Relaxed surfaces of Ba8Ti3Ta4O24 (P-3m1)

Miller indices refer to the conventional cell with roughly a = 5.8 Å, c = 18.9 Å. A slab's termination, or an adsorbate's site, needn't be the most stable one. Unless it was free, the lattice is the bulk crystal's, which may come from another functional.

A (0001) slab (8 Ba, 24 O, 4 Ta and 3 Ti atoms), relaxed in r2SCAN with the first 19 atoms held:
39
Lattice="5.7334 0 0 -2.8667 4.9653 0 0 0 33.0094" pbc="T T F"
Ba 0 0 13.072
O 2.867 0.007 13.078
O 1.44 2.479 13.078
O 4.294 2.479 13.078
Ti 2.867 1.655 14.201
O 1.432 0.827 15.358
O 4.301 0.827 15.358
Ba 0 3.31 15.38
O 2.867 3.312 15.358
Ti 0 0 16.505
Ba 2.867 1.655 17.629
O 0 1.654 17.652
O -1.435 4.138 17.652
O 1.435 4.138 17.652
Ti 0 3.31 18.808
Ba 0 0 19.937
O -1.427 2.486 19.932
O 1.427 2.486 19.932
O 0 4.958 19.932
Ba 0 3.31 8.123
O 1.405 0.811 8.446
O 4.329 0.811 8.446
O 2.867 3.343 8.446
Ta 0 0 9.308
Ba 2.867 1.655 10.5
O 0 1.685 10.784
O -1.408 4.123 10.784
O 1.408 4.123 10.784
Ta 0 3.31 11.841
Ta 2.867 1.655 21.168
O 1.459 0.842 22.226
O 4.274 0.842 22.226
O 2.867 3.28 22.226
Ba 0 3.31 22.509
Ta 0 0 23.701
O 0 1.622 24.563
O -1.462 4.154 24.563
O 1.462 4.154 24.563
Ba 2.867 1.655 24.886

A (01-11) slab (24 Ba, 72 O, 12 Ta and 9 Ti atoms), relaxed in r2SCAN with the first 49 atoms held:
117
Lattice="5.7334 0 0 -2.8667 19.4622 0 0 0 30.203" pbc="T T F"
Ba 0 11.565 12.202
Ti 2.867 18.08 12.195
O 0 4.582 12.341
Ba 2.867 4.586 12.332
O -1.432 19.409 12.701
O 1.432 19.409 12.701
O 0 14.783 13.05
Ba 2.867 14.557 13.125
Ti 2.867 1.267 13.208
Ba 0 7.438 13.291
O 2.867 7.213 13.366
O 1.435 2.587 13.715
O 4.299 2.587 13.715
Ba 0 17.41 14.084
O 2.867 17.414 14.075
Ti 0 3.916 14.221
Ba 2.867 10.431 14.213
O 0 9.892 14.378
O -1.415 12.746 14.47
O 1.415 12.746 14.47
O 1.427 5.213 14.731
O 4.306 5.213 14.731
Ta 0 13.788 15.039
Ba 0 0.602 15.095
O 2.867 0.58 15.099
Ta 2.867 6.633 15.215
O -1.446 15.422 15.472
O 1.446 15.422 15.472
O 1.446 7.841 15.745
O 4.287 7.841 15.745
Ta 2.867 16.63 16.001
O 0 3.221 16.117
Ba 2.867 3.199 16.122
Ta 0 9.474 16.178
O -1.427 18.05 16.486
O 1.427 18.05 16.486
O -1.415 10.517 16.747
O 1.415 10.517 16.747
O 0 13.371 16.839
Ba 2.867 12.831 17.003
Ti 0 19.346 16.996
O 2.867 5.849 17.142
Ba 0 5.853 17.133
O 1.432 1.214 17.502
O 4.301 1.214 17.502
Ba 0 15.824 17.926
O 2.867 16.049 17.851
Ti 0 2.534 18.009
Ba 2.867 8.705 18.092
O 2.868 18.469 7.623
Ba 0 13.352 8.351
O 2.867 13.666 8.435
Ba 2.867 6.022 8.537
O 0 6.17 8.61
Ti 0 0.332 8.69
O 1.535 1.388 8.919
O 4.197 1.388 8.918
Ba 2.867 16.127 9.165
O 2.867 8.362 9.435
O 0 16.16 9.378
Ba 0 9.224 9.496
O -1.374 11.47 9.51
O 1.374 11.47 9.51
Ti 2.867 2.568 9.606
O 1.495 3.982 9.834
O 4.239 3.982 9.834
Ta 2.867 12.471 10.022
Ta 0 5.361 10.284
Ba 0 18.667 10.267
O 2.866 18.899 10.327
O -1.395 14.126 10.681
O 1.395 14.126 10.681
O 1.448 6.503 10.945
O 4.286 6.503 10.944
Ta 0 15.317 11.143
O 2.867 1.975 11.325
Ta 2.867 8.116 11.298
Ba 0 2.019 11.414
O -1.475 16.845 11.681
O 1.475 16.845 11.681
O 1.444 9.192 11.806
O 4.289 9.192 11.806
O 2.867 12.097 11.902
O 0 8.534 18.225
O 1.379 3.767 18.53
O 4.355 3.767 18.53
Ba 2.867 18.59 18.816
O 0 18.685 18.916
Ba 0 11.701 19.042
Ti 2.866 5.289 19.088
O 2.867 11.233 19.16
O 1.464 6.493 19.493
O 4.27 6.493 19.493
O -1.44 14.086 19.484
O 1.438 14.086 19.485
O 0 1.711 19.896
Ba 2.867 1.999 19.913
Ta 2.866 15.099 20.141
Ta 0 7.958 20.16
O -1.399 16.748 20.39
O 1.4 16.749 20.389
O 1.515 9.04 20.659
O 4.218 9.04 20.659
Ta 0 17.998 20.662
O 2.867 4.542 20.8
Ba 0 4.41 20.937
Ta 2.867 10.77 20.929
O -1.323 19.312 21.398
O 1.323 19.311 21.399
Ti 0 0.888 21.57
O -1.431 11.684 21.571
O 1.43 11.684 21.57
O 0 6.909 21.762
Ba 2.866 7.032 21.865
Ba -0.001 13.785 21.871
O 2.867 14.661 21.886
O 0.001 2.268 22.572
